Relaxed structures from a DFT study of an O vacancy near the interface of amorphous HfO2 on amorphous InGaZn4O7

They can include metastable forms and reference structures, such as a clean host or a free molecule. Learned potentials proposed many of the starting structures, and made any amorphous part.

A reaction's end (Ga11H2Hf40In11O156Zn44, charge +2), relaxed in r2SCAN:
264
Lattice="11 0 0 0 11 0 0 0 26.5684" pbc="T T T"
O 4.407 8.627 0.135
O 10.963 7.118 0.534
O 2.974 6.487 0.66
In 1.504 2.507 0.861
O 6.799 8.991 0.911
O 9.748 9.502 0.867
Zn 7.339 7.124 1.096
Zn 0.199 10.779 1.059
O 6.194 5.555 1.313
Zn 5.915 1.814 1.429
Zn 2.883 8.378 1.43
O 1.322 4.475 1.491
O 5.186 10.998 1.519
O 1.877 9.958 1.58
In 8.022 10.538 1.553
O 10.887 1.575 2.028
Zn 4.439 6.012 1.955
Zn 3.356 0.064 2.181
Zn 10.197 7.93 2.158
O 7.82 1.459 2.292
O 2.655 1.862 2.497
Zn 5.57 9.191 2.496
O 5.423 3.246 2.61
O 8.919 4.133 2.67
Zn 6.946 4.375 2.689
Ga 9.324 2.369 2.755
O 8.45 7.257 2.768
O 4.305 7.816 2.858
Zn 1.509 5.184 3.236
O 3.485 5.449 3.64
O 0.143 6.522 3.633
O 7.096 9.984 3.588
Zn 1.007 1.835 3.719
In 3.757 3.22 3.757
O 10.274 9.184 3.931
O 4.059 10.56 4.023
In 9.077 5.707 4.103
Zn 5.842 0.253 4.408
Zn 8.212 8.626 4.354
O 9.965 1.881 4.505
O 1.742 3.521 4.462
Ga 3.725 7.108 4.549
O 7.112 4.898 4.625
O 2.252 8.348 4.623
Ga 0.453 7.964 4.741
Zn 10.119 10.95 4.7
O 1.323 0.313 5.103
O 5.055 2.054 5.059
Ga 2.787 10.048 5.176
Zn 6.374 3.383 5.464
O 8.297 7.214 5.664
O 5.081 7.412 5.765
Zn 1.048 4.655 5.935
O 10.061 4.954 5.851
Zn 9.565 3.066 6.081
Zn 6.555 6.147 6.09
O 8.993 10.522 6.225
O 2.341 6.03 6.358
O 6.073 10.872 6.441
O 0.13 7.912 6.547
Ga 1.234 1.363 6.643
Zn 4.703 1.321 6.802
O 7.774 2.486 6.764
Zn 5.405 9.028 6.766
O 0.429 2.958 6.95
O 5.362 4.495 6.89
O 3.367 9.585 6.905
Ga 7.726 0.595 6.976
In 9.498 6.549 7.292
Zn 10.313 9.549 7.298
O 2.887 1.206 7.463
Zn 3.71 5.245 7.477
Zn 1.967 7.568 7.561
O 0.349 0.171 7.763
O 7.619 5.576 7.972
In 6.588 3.686 8.438
O 6.379 8.432 8.507
Ga 2.61 10.479 8.454
O 5.251 2.03 8.56
Zn 0.626 3.86 8.736
O 10.667 5.547 8.745
O 9.538 8.364 8.702
O 7.715 0.399 8.818
O 2.591 4.125 8.927
O 3.53 6.851 8.854
O 1.592 8.972 8.889
Zn 3.315 2.34 9.221
Zn 4.51 8.382 9.395
Ga 0.209 0.889 9.469
Zn 5.71 0.503 9.622
In 6.732 6.536 9.597
In 7.999 9.472 9.615
O 4.154 10.256 9.64
O 10.646 2.555 9.809
O 2.011 0.739 9.893
O 5.357 4.969 10.067
In 0.063 8.895 10.313
O 10.083 10.758 10.347
O 7.298 3.144 10.462
In 3.264 5.492 10.456
Ga 10.226 5.893 10.468
Zn 8.087 1.374 10.574
O 8.371 6.139 10.888
O 5.835 7.985 11.005
O 4.02 2.102 11.099
O 0.498 7.054 11.127
H 6.183 8.899 11.073
O 6.741 10.819 11.143
Zn 5.515 3.403 11.387
O 8.829 8.818 11.455
In 3.264 10.966 11.539
Zn 8.348 4.297 11.665
O 10.345 4.512 11.709
Zn 10.703 2.587 11.767
O 1.57 9.719 11.944
O 2.187 4.586 12.073
O 3.635 6.759 12.196
Zn 9.331 10.544 12.228
O 9.039 1.53 12.313
Zn 2.599 2.701 12.264
Zn 2.014 7.876 12.253
H 4.418 9.361 12.319
Zn 8.237 7.382 12.587
Ga 4.952 7.899 12.823
O 1.001 1.711 12.898
Zn 0.479 5.429 13.073
Zn 6.217 10.915 13.052
O 5.106 4.03 13.192
O 4.264 0.456 13.377
O 6.475 7.024 13.469
O 8.172 4.119 13.578
Zn 3.437 5.093 13.576
Zn 0.964 10.761 13.702
O 6.598 1.716 13.85
O 1.324 7.077 13.849
Ga 8.33 2.301 13.932
O 9.505 6.632 13.881
O 10.139 9.912 13.859
Zn 6.458 5.069 14.032
O 2.97 2.889 14.248
O 7.079 9.627 14.25
Zn 10.681 8.084 14.387
O 10.909 4.201 14.602
Hf 4.854 2.273 14.717
O 4.442 8.248 14.688
O 2.13 9.649 14.9
Hf 1.114 2.611 14.954
Zn 4.005 10.255 14.956
O 9.377 1.512 15.212
Hf 9.267 5.21 15.348
O 3.069 5.675 15.391
Hf 8.694 10.326 15.365
O 0.975 0.782 15.546
Hf 2.495 7.632 15.514
O 7.263 5.882 15.642
Hf 6.497 7.838 15.56
O 5.098 3.775 16.028
O 4.697 0.765 16.098
O 8.413 8.35 16.098
O 8.174 3.711 16.216
O 0.606 7.9 16.212
O 7.485 0.5 16.491
O 10.204 9.964 16.609
O 1.844 3.268 16.723
Hf 1.261 10.264 16.896
O 5.355 6.629 16.987
O 5.795 9.162 16.954
Hf 3.358 4.623 17.142
O 9.781 6.016 17.108
O 2.889 8.831 17.194
Hf 8.704 2.043 17.279
Hf 6.613 4.733 17.407
Hf 10.048 8.014 17.509
Hf 5.841 0.121 17.697
O 1.932 0.703 18.052
O 10.241 3.514 18.069
O 2.92 6.28 18.209
Hf 4.455 7.962 18.205
O 10.188 1.019 18.271
O 7.253 2.942 18.372
Hf 0.904 2.316 18.499
O 4.88 4.312 18.49
O 7.681 5.851 18.741
O 0.283 9.392 18.672
O 7.552 0.409 18.945
O 8.682 8.711 18.894
O 4.776 9.9 18.993
O 2.322 3.847 19.127
O 5.089 1.519 19.2
Hf 9.567 5.123 19.191
O 0.226 6.827 19.263
Hf 9.37 10.62 19.582
O 5.622 7.428 19.823
Hf 4.185 3.261 20.09
Hf 1.813 5.697 20.061
Hf 7.648 7.705 20.303
Hf 7.225 2.038 20.362
O 8.661 3.678 20.414
Hf 1.084 8.818 20.396
O 0.659 2.026 20.498
O 2.76 7.586 20.544
O 2.399 10.349 20.544
Hf 4.36 0.005 20.568
O 10.97 4.684 20.721
O 9.01 1.159 20.841
O 8.985 6.429 20.931
O 5.885 3.459 21.103
O 10.889 10.387 21.06
O 3.338 1.706 21.182
O 3.53 4.999 21.163
O 8.36 9.54 21.269
O 6.18 0.532 21.411
Hf 10.053 2.771 21.566
Hf 4.681 7.415 21.669
Hf 1.591 0.746 21.848
O 4.694 9.477 21.901
O 10.957 8.019 22.048
O 6.699 8.018 22.155
O 1.397 5.978 22.292
Hf 10.206 5.923 22.479
O 5.723 5.912 22.621
O 7.809 2.543 22.651
Hf 6.581 10.067 22.73
Hf 9.877 9.892 22.843
O 10.849 1.185 22.943
O 1.714 3.279 22.957
Hf 6.531 4.102 22.979
O 1.666 9.74 22.983
Hf 2.938 4.706 23.131
O 10.287 3.973 23.2
O 3.548 7.297 23.348
O 8.257 5.511 23.43
Hf 1.522 7.733 23.473
O 4.61 3.512 23.631
O 8.279 10.911 23.55
O 2.38 1.021 23.778
O 8.829 8.29 23.774
Hf 7.104 7.101 24.095
O 5.72 0.608 24.221
Hf 0.536 2.491 24.503
O 10.94 6.734 24.456
O 6.04 8.906 24.503
Hf 7.753 1.534 24.646
O 10.799 9.674 24.712
Hf 4.067 1.912 24.858
Zn 9.136 4.168 24.904
O 2.446 5.701 24.856
O 7.186 3.6 24.967
Hf 1.855 10.453 24.983
O 9.544 2.112 25.097
O 5.597 6.126 25.243
O 2.156 8.438 25.287
Hf 3.912 7.179 25.464
O 2.395 2.933 25.594
Hf 9.853 8.11 25.634
O 10.977 4.126 25.744
O 3.663 0.049 25.774
O 8.189 7.018 25.902
O 0.829 0.882 26.053
Hf 5.56 10.204 26.063
O 7.289 0.405 26.301
Zn 5.916 4.419 26.263
O 5.118 2.623 26.385
Hf 1.106 5.635 26.422

A reaction's end (Ga11H2Hf40In11O156Zn44, charge +2), relaxed in r2SCAN:
264
Lattice="11 0 0 0 11 0 0 0 26.5684" pbc="T T T"
O 4.407 8.619 0.099
O 2.968 6.469 0.628
O 10.959 7.13 0.558
In 1.502 2.532 0.853
O 6.779 8.984 0.913
O 9.72 9.507 0.892
Zn 7.338 7.124 1.118
Zn 0.146 10.811 1.052
O 6.177 5.564 1.316
Zn 2.865 8.38 1.393
O 1.88 9.989 1.386
Zn 5.892 1.815 1.455
O 1.305 4.494 1.474
O 5.181 10.992 1.528
In 7.989 10.53 1.59
O 10.862 1.592 2.019
Zn 4.414 6.001 1.953
Zn 3.328 0.061 2.142
Zn 10.165 7.931 2.189
O 7.79 1.459 2.311
O 2.63 1.859 2.482
Zn 5.543 9.159 2.499
O 5.381 3.271 2.593
O 8.896 4.136 2.67
Zn 6.923 4.375 2.694
Ga 9.297 2.372 2.765
O 8.418 7.262 2.791
O 4.236 7.818 2.826
Zn 1.456 5.181 3.231
O 3.437 5.444 3.614
O 7.046 9.964 3.587
Zn 0.978 1.84 3.715
In 3.72 3.228 3.75
O 0.1 6.508 3.661
O 10.255 9.171 3.924
O 3.984 10.563 4.001
In 9.039 5.707 4.122
Zn 5.778 0.235 4.383
O 1.705 3.527 4.446
Zn 8.193 8.667 4.433
O 9.943 1.874 4.509
Ga 3.65 7.096 4.531
O 7.085 4.874 4.627
O 2.188 8.345 4.583
Zn 10.113 10.94 4.707
Ga 0.398 7.949 4.78
O 5.013 2.056 5.033
O 1.265 0.296 5.084
Ga 2.73 10.032 5.168
Zn 6.349 3.358 5.463
O 8.255 7.194 5.679
O 5.035 7.387 5.696
Zn 1.016 4.666 5.932
O 10.022 4.943 5.868
Zn 9.533 3.052 6.095
Zn 6.509 6.141 6.075
O 8.882 10.414 6.117
O 2.307 6.058 6.339
O 5.988 10.849 6.4
Ga 1.166 1.333 6.636
O 0.064 7.931 6.584
Zn 5.347 8.985 6.734
Zn 4.643 1.302 6.76
O 7.742 2.414 6.756
Ga 7.668 0.5 6.948
O 0.422 2.962 6.935
O 5.34 4.503 6.881
O 3.289 9.509 6.889
In 9.455 6.548 7.318
Zn 10.15 9.544 7.348
O 2.833 1.136 7.418
Zn 3.69 5.284 7.454
Zn 1.941 7.61 7.577
O 0.137 0.232 7.715
O 7.63 5.5 7.98
O 6.321 8.348 8.349
In 6.577 3.632 8.404
O 5.2 2.015 8.514
Ga 2.63 10.44 8.455
Zn 0.62 3.864 8.712
O 10.7 5.572 8.73
O 7.684 0.249 8.774
O 9.378 8.378 8.762
O 2.58 4.13 8.91
O 3.499 6.886 8.855
O 1.482 9.037 8.884
Zn 3.298 2.348 9.191
Ga 0.202 0.908 9.429
Zn 4.62 8.35 9.447
Zn 5.734 0.499 9.545
In 6.726 6.437 9.588
O 4.162 10.245 9.635
O 2.009 0.771 9.83
O 10.63 2.574 9.803
In 7.682 9.314 9.807
O 5.338 4.875 10.037
In 10.913 8.912 10.289
Zn 8.235 1.331 10.45
O 7.338 3.088 10.42
In 3.288 5.501 10.427
O 10.102 10.858 10.414
Ga 10.285 5.88 10.463
O 8.43 6.095 10.874
O 6.06 7.96 10.852
O 4.008 2.12 11.089
O 0.496 7.106 11.118
O 6.809 10.973 11.099
Zn 5.55 3.367 11.367
In 3.242 0.024 11.486
O 8.896 8.874 11.525
Zn 8.418 4.226 11.606
O 10.418 4.504 11.708
Zn 10.749 2.573 11.761
O 1.622 9.76 11.959
O 2.245 4.647 12.089
O 3.738 6.835 12.133
Zn 2.068 7.902 12.163
O 9.065 1.577 12.333
Zn 2.635 2.759 12.291
H 4.665 9.457 12.293
Zn 9.385 10.617 12.263
Zn 8.341 7.327 12.514
Ga 5.168 7.96 12.569
Zn 6.133 0.101 12.846
O 1.045 1.723 12.913
Zn 0.514 5.45 13.076
O 5.14 4.06 13.182
O 4.234 0.509 13.345
O 8.207 4.133 13.543
Zn 3.505 5.189 13.549
O 6.591 7.141 13.465
Zn 1.028 10.776 13.686
O 9.592 6.611 13.844
O 1.407 7.109 13.794
O 6.609 1.757 13.871
Ga 8.354 2.314 13.94
Zn 6.514 5.128 13.936
O 10.183 9.921 13.895
O 2.985 2.915 14.27
Zn 10.743 8.069 14.369
O 6.921 9.928 14.365
O 10.939 4.204 14.609
Hf 4.863 2.312 14.729
O 4.514 8.27 14.666
O 2.165 9.685 14.898
Zn 4.036 10.252 14.873
Hf 1.131 2.609 14.968
H 6.525 10.545 15.012
O 9.422 1.538 15.232
Hf 9.278 5.203 15.302
O 3.115 5.697 15.394
Hf 2.58 7.664 15.436
Hf 8.884 10.325 15.467
O 0.993 0.784 15.59
O 7.252 5.868 15.609
Hf 6.471 7.799 15.591
O 8.435 8.379 15.978
O 4.803 0.723 16.052
O 5.092 3.774 16.058
O 8.177 3.704 16.191
O 0.667 7.891 16.177
O 7.561 0.458 16.532
O 1.866 3.275 16.738
O 10.29 9.944 16.73
Hf 1.361 10.251 16.923
O 5.373 6.628 16.995
O 5.871 9.15 17.012
O 9.764 5.999 17.058
Hf 3.364 4.648 17.154
O 2.96 8.826 17.151
Hf 8.745 2.072 17.28
Hf 6.627 4.721 17.392
Hf 10.197 7.926 17.567
Hf 5.874 0.117 17.735
O 10.254 3.501 18.05
O 1.987 0.704 18.087
Hf 4.475 7.966 18.222
O 10.205 1.009 18.297
O 2.951 6.294 18.264
O 7.27 2.927 18.361
Hf 0.924 2.307 18.505
O 4.896 4.33 18.492
O 7.692 5.844 18.717
O 0.493 9.271 18.693
O 8.78 8.688 18.887
O 7.538 0.377 18.995
O 4.748 9.924 19.004
O 2.325 3.861 19.136
O 0.163 6.684 19.144
O 5.117 1.534 19.213
Hf 9.573 5.11 19.175
Hf 9.364 10.625 19.609
O 5.645 7.444 19.833
Hf 4.205 3.29 20.095
Hf 1.801 5.694 20.075
Hf 7.679 7.719 20.293
Hf 7.234 2.052 20.377
O 8.67 3.675 20.411
O 0.662 2.049 20.501
Hf 1.172 8.919 20.503
Hf 4.4 0.045 20.6
O 2.754 7.588 20.59
O 2.439 10.433 20.635
O 10.962 4.69 20.739
O 9.011 1.172 20.852
O 8.98 6.423 20.929
O 5.903 3.486 21.105
O 10.886 10.424 21.064
O 3.382 1.755 21.206
O 3.512 4.978 21.19
O 8.368 9.546 21.265
O 6.204 0.558 21.445
Hf 10.051 2.787 21.582
Hf 4.708 7.42 21.689
Hf 1.614 0.848 21.901
O 4.738 9.485 21.895
O 10.973 7.997 22.041
O 6.732 8.009 22.157
O 1.398 5.943 22.308
Hf 10.191 5.934 22.491
O 5.731 5.918 22.627
O 7.819 2.566 22.658
Hf 6.63 10.054 22.726
O 1.676 3.167 22.898
Hf 9.936 9.904 22.884
O 10.839 1.184 22.97
Hf 6.523 4.109 22.997
O 1.578 9.726 23.003
Hf 2.882 4.621 23.132
O 10.286 3.984 23.218
O 8.262 5.517 23.443
O 3.574 7.358 23.361
Hf 1.537 7.7 23.485
O 8.311 10.922 23.548
O 4.596 3.503 23.626
O 2.422 0.97 23.806
O 8.86 8.297 23.779
Hf 7.122 7.112 24.111
O 5.732 0.623 24.235
Hf 0.496 2.487 24.536
O 10.942 6.742 24.477
O 6.089 8.927 24.497
Hf 7.745 1.525 24.658
O 2.429 5.706 24.809
O 10.777 9.722 24.783
Hf 4.079 1.899 24.874
Zn 9.12 4.179 24.919
O 7.176 3.597 24.978
Hf 1.856 10.439 25.043
O 9.529 2.123 25.13
O 5.613 6.123 25.239
O 2.135 8.416 25.299
Hf 3.92 7.159 25.453
O 2.385 2.961 25.554
O 10.964 4.14 25.747
Hf 9.853 8.128 25.666
O 3.677 0.055 25.801
O 8.191 7.03 25.917
O 0.824 0.919 26.052
Hf 5.571 10.2 26.07
O 7.302 0.395 26.309
Zn 5.916 4.418 26.283
O 5.11 2.626 26.4
Hf 1.096 5.66 26.408

A reaction's end (Ga11H2Hf40In11O156Zn44, charge +2), relaxed in r2SCAN:
264
Lattice="11 0 0 0 11 0 0 0 26.5684" pbc="T T T"
O 4.415 8.616 0.115
O 2.971 6.476 0.64
O 10.958 7.127 0.551
In 1.479 2.535 0.853
O 6.784 8.989 0.917
O 9.725 9.506 0.883
Zn 7.331 7.124 1.106
Zn 0.154 10.807 1.051
O 6.171 5.564 1.313
Zn 2.868 8.381 1.397
O 1.881 9.987 1.416
Zn 5.883 1.816 1.456
O 1.297 4.499 1.482
O 5.169 10.994 1.521
In 7.995 10.536 1.579
O 10.848 1.593 2.022
Zn 4.413 6.008 1.965
Zn 3.324 0.07 2.158
Zn 10.161 7.929 2.18
O 7.784 1.465 2.297
O 2.615 1.866 2.489
Zn 5.538 9.173 2.49
O 5.365 3.272 2.595
O 8.879 4.144 2.678
Zn 6.905 4.378 2.698
Ga 9.285 2.381 2.763
O 8.412 7.266 2.786
O 4.242 7.825 2.849
Zn 1.452 5.195 3.234
O 3.432 5.455 3.63
O 7.037 9.98 3.588
Zn 0.964 1.848 3.716
O 0.089 6.524 3.665
In 3.707 3.23 3.756
O 10.227 9.189 3.935
O 3.977 10.577 4.021
In 9.023 5.716 4.124
Zn 5.773 0.233 4.41
Zn 8.172 8.663 4.405
O 9.922 1.891 4.512
O 1.691 3.537 4.454
Ga 3.638 7.112 4.546
O 7.064 4.889 4.633
O 2.175 8.365 4.6
Zn 10.072 10.958 4.714
Ga 0.382 7.97 4.781
O 5.007 2.061 5.047
O 1.25 0.311 5.088
Ga 2.716 10.052 5.181
Zn 6.331 3.374 5.474
O 8.225 7.214 5.678
O 5.004 7.399 5.748
Zn 0.991 4.684 5.93
O 9.995 4.962 5.878
Zn 9.507 3.066 6.096
Zn 6.489 6.152 6.086
O 8.85 10.468 6.145
O 2.278 6.085 6.33
O 5.97 10.854 6.437
Ga 1.148 1.353 6.633
O 0.039 7.952 6.586
Zn 4.638 1.319 6.781
O 7.716 2.448 6.783
Zn 5.318 9 6.782
O 0.395 2.978 6.935
O 5.309 4.511 6.887
O 3.262 9.533 6.916
Ga 7.637 0.538 6.995
In 9.414 6.575 7.323
Zn 10.12 9.566 7.332
O 2.817 1.164 7.417
Zn 3.67 5.326 7.435
Zn 1.92 7.648 7.562
O 0.124 0.244 7.709
O 7.568 5.566 8.005
In 6.545 3.679 8.427
O 5.179 2.041 8.542
O 6.266 8.392 8.462
Ga 2.589 10.477 8.475
Zn 0.567 3.887 8.705
O 10.651 5.596 8.737
O 9.327 8.41 8.743
O 7.633 0.305 8.827
O 3.461 6.92 8.848
O 2.529 4.168 8.891
O 1.461 9.056 8.896
Zn 3.261 2.394 9.149
Ga 0.127 0.938 9.413
Zn 4.532 8.39 9.496
Zn 5.674 0.547 9.635
In 6.677 6.503 9.64
O 4.096 10.294 9.697
O 1.942 0.838 9.807
O 10.568 2.605 9.795
In 7.665 9.381 9.84
O 5.294 4.931 10.046
In 10.866 8.911 10.255
In 3.224 5.522 10.405
O 10.072 10.854 10.405
Zn 8.14 1.366 10.528
O 7.293 3.139 10.452
Ga 10.238 5.894 10.47
O 8.386 6.127 10.892
O 5.93 8.003 10.982
O 3.949 2.203 11.072
O 0.46 7.124 11.114
O 6.745 10.97 11.177
Zn 5.517 3.419 11.377
In 3.122 0.206 11.503
O 8.881 8.86 11.508
Zn 8.364 4.275 11.661
O 10.371 4.527 11.719
Zn 10.709 2.594 11.752
H 4.653 9.386 11.757
O 1.635 9.807 11.977
O 2.179 4.696 12.087
O 3.656 6.834 12.102
Zn 2.013 7.94 12.161
O 9.055 1.575 12.337
Zn 2.566 2.836 12.262
Zn 9.385 10.604 12.261
H 4.335 9.514 12.435
Zn 8.363 7.35 12.567
Ga 5.195 7.629 12.684
O 1.04 1.735 12.871
Zn 0.457 5.489 13.091
Zn 6.315 10.968 13.069
O 5.124 4.061 13.184
O 4.319 0.435 13.312
O 6.657 6.9 13.482
O 8.23 4.126 13.593
Zn 3.458 5.123 13.566
Zn 1.024 10.764 13.712
O 1.391 7.138 13.793
O 6.638 1.755 13.901
O 9.614 6.616 13.893
O 10.2 9.929 13.871
Ga 8.384 2.316 13.965
Zn 6.514 4.977 14.118
O 2.992 2.909 14.233
O 7.156 9.633 14.235
Zn 10.741 8.108 14.391
O 4.568 8.264 14.441
O 10.953 4.207 14.616
Hf 4.872 2.284 14.71
O 2.231 9.68 14.899
Zn 4.111 10.254 14.917
Hf 1.146 2.615 14.957
O 9.437 1.513 15.236
Hf 9.319 5.209 15.374
O 3.117 5.702 15.378
Hf 2.562 7.667 15.433
Hf 8.761 10.317 15.377
O 1.032 0.779 15.539
Hf 6.566 7.844 15.53
O 7.328 5.884 15.69
O 5.147 3.789 16.004
O 4.737 0.773 16.078
O 8.471 8.346 16.096
O 8.219 3.699 16.22
O 0.69 7.862 16.189
O 7.538 0.486 16.494
O 10.293 9.934 16.595
O 1.889 3.279 16.715
O 5.366 6.644 16.933
O 5.809 9.173 16.886
Hf 1.343 10.267 16.895
Hf 3.394 4.649 17.14
O 9.838 6.009 17.133
O 2.957 8.814 17.151
Hf 8.749 2.033 17.294
Hf 6.66 4.72 17.419
Hf 10.144 8.005 17.521
Hf 5.881 0.126 17.684
O 1.997 0.71 18.049
O 10.275 3.499 18.076
O 2.975 6.28 18.247
Hf 4.499 7.951 18.182
O 10.237 0.997 18.265
O 7.29 2.941 18.378
Hf 0.947 2.313 18.499
O 4.912 4.307 18.474
O 7.71 5.846 18.743
O 0.38 9.381 18.659
O 7.589 0.414 18.944
O 8.754 8.701 18.89
O 4.828 9.894 18.97
O 2.356 3.847 19.119
O 5.114 1.515 19.18
Hf 9.601 5.122 19.199
O 0.262 6.833 19.263
Hf 9.403 10.621 19.592
O 5.659 7.43 19.814
Hf 4.213 3.25 20.082
Hf 1.844 5.69 20.074
Hf 7.687 7.712 20.301
Hf 7.258 2.042 20.378
O 8.697 3.68 20.421
Hf 1.118 8.813 20.41
O 0.703 2.013 20.49
O 2.779 7.577 20.579
O 2.434 10.342 20.562
Hf 4.393 10.997 20.552
O 0.008 4.678 20.711
O 9.049 1.167 20.838
O 9.015 6.428 20.931
O 5.909 3.464 21.093
O 10.918 10.378 21.059
O 3.379 1.697 21.184
O 3.546 4.975 21.171
O 8.388 9.543 21.261
O 6.206 0.528 21.398
Hf 10.105 2.775 21.558
Hf 4.713 7.411 21.667
Hf 1.626 0.743 21.868
O 4.728 9.474 21.885
O 10.984 8.009 22.055
O 6.733 8.018 22.15
O 1.415 5.96 22.301
Hf 10.216 5.931 22.5
O 7.807 2.535 22.645
O 5.753 5.911 22.609
Hf 6.609 10.065 22.726
O 10.865 1.178 22.934
O 1.716 3.234 22.924
Hf 9.917 9.889 22.859
Hf 6.542 4.098 22.985
O 1.657 9.738 23.011
Hf 2.933 4.668 23.129
O 10.306 3.975 23.194
O 8.28 5.508 23.44
O 3.585 7.318 23.351
Hf 1.555 7.721 23.475
O 8.306 10.907 23.544
O 4.622 3.502 23.625
O 2.385 1.003 23.803
O 8.864 8.279 23.769
Hf 7.126 7.103 24.096
O 5.74 0.604 24.211
Hf 0.546 2.475 24.503
O 10.959 6.735 24.472
O 6.074 8.909 24.496
Hf 7.76 1.522 24.647
O 10.795 9.698 24.748
O 2.452 5.7 24.832
Hf 4.08 1.905 24.863
Zn 9.15 4.154 24.904
O 7.199 3.594 24.968
Hf 1.865 10.442 25.034
O 9.555 2.108 25.087
O 5.618 6.113 25.23
O 2.155 8.416 25.296
Hf 3.93 7.16 25.458
O 2.41 2.941 25.582
O 10.994 4.12 25.738
Hf 9.86 8.121 25.652
O 3.687 0.047 25.773
O 8.191 7.037 25.911
O 0.827 0.907 26.054
Hf 5.576 10.195 26.062
O 7.306 0.387 26.296
Zn 5.929 4.413 26.27
O 5.137 2.614 26.381
Hf 1.104 5.657 26.406
